Relaxed crystal structures

Cu7O3 (P4/mmm), relaxed in r2SCAN:
{"group": "P4/mmm", "cell": {"a": 3.765, "c": 9.669}, "sites": [["Cu", "1a", 0, 0, 0], ["Cu", "2e", 0, 0.5, 0.5], ["Cu", "4i", 0, 0.5, 0.2238], ["O", "1b", 0, 0, 0.5], ["O", "2g", 0, 0, 0.1926]]}

Cu7O3 (R-3), relaxed in r2SCAN:
{"group": "R-3", "cell": {"a": 15.488, "c": 7.152}, "sites": [["Cu", "3a", 0, 0, 0], ["Cu", "9e", 0.5, 0, 0], ["Cu", "18f", 0.2869, 0.8484, 0.0051], ["Cu", "18f", 0.1391, 0.9255, -0.0023], ["Cu", "18f", 0.3692, 0.0782, 0.001], ["Cu", "18f", 0.5885, 0.2363, 0.0469], ["O", "18f", 0.2829, 0.8369, 0.2612], ["O", "18f", 0.2893, 0.866, 0.7494]]}

Cu7O3 (C2/m), relaxed in r2SCAN:
{"group": "I2/m", "cell": {"a": 4.195, "b": 112.262, "c": 4.272, "beta": 91.18}, "sites": [["Cu", "4i", 0.235, 0, 0.3052], ["Cu", "8j", 0.265, 0.0112, 0.8061], ["Cu", "8j", 0.2537, 0.023, 0.3215], ["O", "4g", 0, 0.0319, 0], ["Cu", "8j", 0.257, 0.0403, 0.7416], ["O", "4g", 0.5, 0.0504, 0.5], ["Cu", "8j", 0.2519, 0.06, 0.2502], ["O", "4g", 0, 0.0696, 0], ["Cu", "8j", 0.2501, 0.0789, 0.7495], ["O", "4g", 0.5, 0.0883, 0.5], ["Cu", "8j", 0.25, 0.098, 0.25], ["O", "4g", 0, 0.1076, 0], ["Cu", "8j", 0.25, 0.117, 0.75], ["O", "4g", 0.5, 0.1263, 0.5], ["Cu", "8j", 0.25, 0.136, 0.25], ["O", "4g", 0, 0.1456, 0], ["Cu", "8j", 0.25, 0.155, 0.75], ["O", "4g", 0.5, 0.1643, 0.5], ["Cu", "8j", 0.25, 0.174, 0.25], ["O", "4g", 0, 0.1837, 0], ["Cu", "8j", 0.25, 0.193, 0.75], ["O", "4g", 0.5, 0.2023, 0.5], ["Cu", "8j", 0.25, 0.212, 0.25], ["O", "4g", 0, 0.2217, 0], ["Cu", "8j", 0.25, 0.231, 0.75], ["O", "4g", 0.5, 0.2403, 0.5], ["Cu", "4e", 0.25, 0.25, 0.25]]}

Cu7O3 (C2/c), relaxed in r2SCAN:
{"group": "C2/c", "cell": {"a": 96.089, "b": 3.565, "c": 5.121, "beta": 92.92}, "sites": [["Cu", "4a", 0, 0, 0], ["Cu", "8f", 0.0131, 0.4999, 0.2625], ["Cu", "8f", 0.0263, 0, 0.025], ["Cu", "8f", 0.0393, 0.5003, 0.2875], ["Cu", "8f", 0.0526, 0, 0.0501], ["Cu", "8f", 0.0655, 0.4992, 0.3124], ["Cu", "8f", 0.079, 0.0002, 0.0752], ["Cu", "8f", 0.0916, 0.5026, 0.3381], ["Cu", "8f", 0.1051, 0.0159, 0.1021], ["O", "8f", 0.1207, 0.9137, 0.3572], ["Cu", "8f", 0.1316, 0.7485, 0.0752], ["O", "8f", 0.1434, 0.4502, 0.3096], ["Cu", "8f", 0.1551, 0.2489, 0.0469], ["O", "8f", 0.167, 0.9604, 0.2875], ["Cu", "8f", 0.1788, 0.75, 0.0293], ["O", "8f", 0.1907, 0.4657, 0.273], ["Cu", "8f", 0.2025, 0.25, 0.0173], ["O", "8f", 0.2144, 0.9685, 0.2625], ["Cu", "8f", 0.2263, 0.75, 0.008], ["O", "8f", 0.2381, 0.4697, 0.254], ["Cu", "4c", 0.25, 0.25, 0]]}

Cu7O3 (Pmmm), relaxed in r2SCAN:
{"group": "Pmmm", "cell": {"a": 2.898, "b": 2.885, "c": 105.728}, "sites": [["Cu", "1b", 0.5, 0, 0], ["Cu", "2r", 0, 0.5, 0.013], ["Cu", "2s", 0.5, 0, 0.026], ["Cu", "2r", 0, 0.5, 0.039], ["Cu", "2s", 0.5, 0, 0.0519], ["Cu", "2r", 0, 0.5, 0.0649], ["Cu", "2s", 0.5, 0, 0.0779], ["Cu", "2r", 0, 0.5, 0.0909], ["Cu", "2s", 0.5, 0, 0.1038], ["Cu", "2r", 0, 0.5, 0.1168], ["Cu", "2s", 0.5, 0, 0.1298], ["Cu", "2r", 0, 0.5, 0.1427], ["Cu", "2s", 0.5, 0, 0.1557], ["Cu", "2r", 0, 0.5, 0.1686], ["Cu", "2s", 0.5, 0, 0.1818], ["Cu", "2r", 0, 0.5, 0.1945], ["Cu", "2s", 0.5, 0, 0.2081], ["O", "2q", 0, 0, 0.2206], ["Cu", "2r", 0, 0.5, 0.2325], ["O", "2q", 0, 0, 0.2446], ["Cu", "2s", 0.5, 0, 0.2568], ["O", "2q", 0, 0, 0.2689], ["Cu", "2r", 0, 0.5, 0.2811], ["O", "2q", 0, 0, 0.2933], ["Cu", "2s", 0.5, 0, 0.3054], ["O", "2q", 0, 0, 0.3176], ["Cu", "2r", 0, 0.5, 0.3297], ["O", "2q", 0, 0, 0.3419], ["Cu", "2s", 0.5, 0, 0.3541], ["O", "2q", 0, 0, 0.3662], ["Cu", "2r", 0, 0.5, 0.3784], ["O", "2q", 0, 0, 0.3906], ["Cu", "2s", 0.5, 0, 0.4027], ["O", "2q", 0, 0, 0.4148], ["Cu", "2r", 0, 0.5, 0.427], ["O", "2q", 0, 0, 0.4392], ["Cu", "2s", 0.5, 0, 0.4514], ["O", "2q", 0, 0, 0.4635], ["Cu", "2r", 0, 0.5, 0.4757], ["O", "2q", 0, 0, 0.4879], ["Cu", "1d", 0.5, 0, 0.5]]}

Cu7O3 (Pmmm), relaxed in r2SCAN:
{"group": "Pmmm", "cell": {"a": 2.903, "b": 2.879, "c": 52.91}, "sites": [["Cu", "1b", 0.5, 0, 0], ["Cu", "2r", 0, 0.5, 0.0259], ["Cu", "2s", 0.5, 0, 0.0519], ["Cu", "2r", 0, 0.5, 0.0777], ["Cu", "2s", 0.5, 0, 0.1037], ["Cu", "2r", 0, 0.5, 0.1295], ["Cu", "2s", 0.5, 0, 0.1558], ["Cu", "2r", 0, 0.5, 0.1811], ["Cu", "2s", 0.5, 0, 0.2082], ["O", "2q", 0, 0, 0.2332], ["Cu", "2r", 0, 0.5, 0.257], ["O", "2q", 0, 0, 0.2814], ["Cu", "2s", 0.5, 0, 0.3056], ["O", "2q", 0, 0, 0.3298], ["Cu", "2r", 0, 0.5, 0.3542], ["O", "2q", 0, 0, 0.3785], ["Cu", "2s", 0.5, 0, 0.4028], ["O", "2q", 0, 0, 0.427], ["Cu", "2r", 0, 0.5, 0.4514], ["O", "2q", 0, 0, 0.4758], ["Cu", "1d", 0.5, 0, 0.5]]}

Cu7O3 (P2/m), relaxed in r2SCAN:
{"group": "P2/m", "cell": {"a": 4.17, "b": 52.024, "c": 4.086, "beta": 89.63}, "sites": [["Cu", "2m", 0.1861, 0, 0.25], ["Cu", "4o", 0.3137, 0.0254, 0.75], ["Cu", "4o", 0.1867, 0.0509, 0.2503], ["Cu", "4o", 0.3122, 0.0762, 0.7507], ["Cu", "4o", 0.1897, 0.1019, 0.2513], ["Cu", "4o", 0.3071, 0.1271, 0.7514], ["Cu", "4o", 0.1977, 0.1532, 0.2508], ["Cu", "4o", 0.2949, 0.1781, 0.751], ["Cu", "4o", 0.2193, 0.2052, 0.2594], ["O", "2i", 0, 0.231, 0], ["O", "2l", 0.5, 0.2295, 0.5], ["Cu", "4o", 0.2541, 0.2544, 0.7513], ["O", "2i", 0, 0.2791, 0], ["O", "2l", 0.5, 0.2788, 0.5], ["Cu", "4o", 0.2494, 0.3034, 0.2505], ["O", "2i", 0, 0.328, 0], ["O", "2l", 0.5, 0.3279, 0.5], ["Cu", "4o", 0.2501, 0.3526, 0.75], ["O", "2i", 0, 0.3772, 0], ["O", "2l", 0.5, 0.3772, 0.5], ["Cu", "4o", 0.25, 0.4017, 0.25], ["O", "2i", 0, 0.4262, 0], ["O", "2l", 0.5, 0.4262, 0.5], ["Cu", "4o", 0.25, 0.4509, 0.75], ["O", "2i", 0, 0.4755, 0], ["O", "2l", 0.5, 0.4755, 0.5], ["Cu", "2n", 0.25, 0.5, 0.25]]}

Cu7O3 (Cmce), relaxed in r2SCAN:
{"group": "Cmce", "cell": {"a": 5.704, "b": 42.414, "c": 8.195}, "sites": [["Cu", "8c", 0.25, 0.25, 0], ["Cu", "8f", 0, 0.0021, 0.2289], ["Cu", "8f", 0, 0.0583, 0.2287], ["Cu", "8f", 0, 0.0642, 0.7417], ["Cu", "8f", 0, 0.1344, 0.2508], ["Cu", "8f", 0, 0.1386, 0.7539], ["Cu", "8f", 0, 0.2104, 0.2516], ["Cu", "8f", 0, 0.2138, 0.7481], ["Cu", "16g", 0.2139, 0.0306, 0.0172], ["Cu", "16g", 0.2484, 0.0975, 0.0054], ["Cu", "16g", 0.2495, 0.1742, 0.0011], ["O", "8f", 0, 0.0299, 0.6069], ["O", "8f", 0, 0.0961, 0.3559], ["O", "8f", 0, 0.1009, 0.8638], ["O", "8f", 0, 0.1725, 0.1416], ["O", "8f", 0, 0.1759, 0.6385], ["O", "8f", 0, 0.2485, 0.36]]}
